Relaxed surfaces of NbZrS4 (P-3m1)

Miller indices refer to the conventional cell with roughly a = 3.5 Å, c = 11.7 Å. A slab's termination, or an adsorbate's site, needn't be the most stable one. Unless it was free, the lattice is the bulk crystal's, which may come from another functional.

A (0001) slab (1 Nb, 4 S and 1 Zr atoms), relaxed in r2SCAN+rVV10 with the first 2 atoms held:
6
Lattice="3.5388 0 0 -1.7694 3.0647 0 0 0 23.8231" pbc="T T F"
S 0 2.043 10.409
S 1.769 1.022 13.313
S 1.769 1.022 7.496
Nb 0 0 8.955
Zr 0 0 14.819
S 0 2.043 16.322
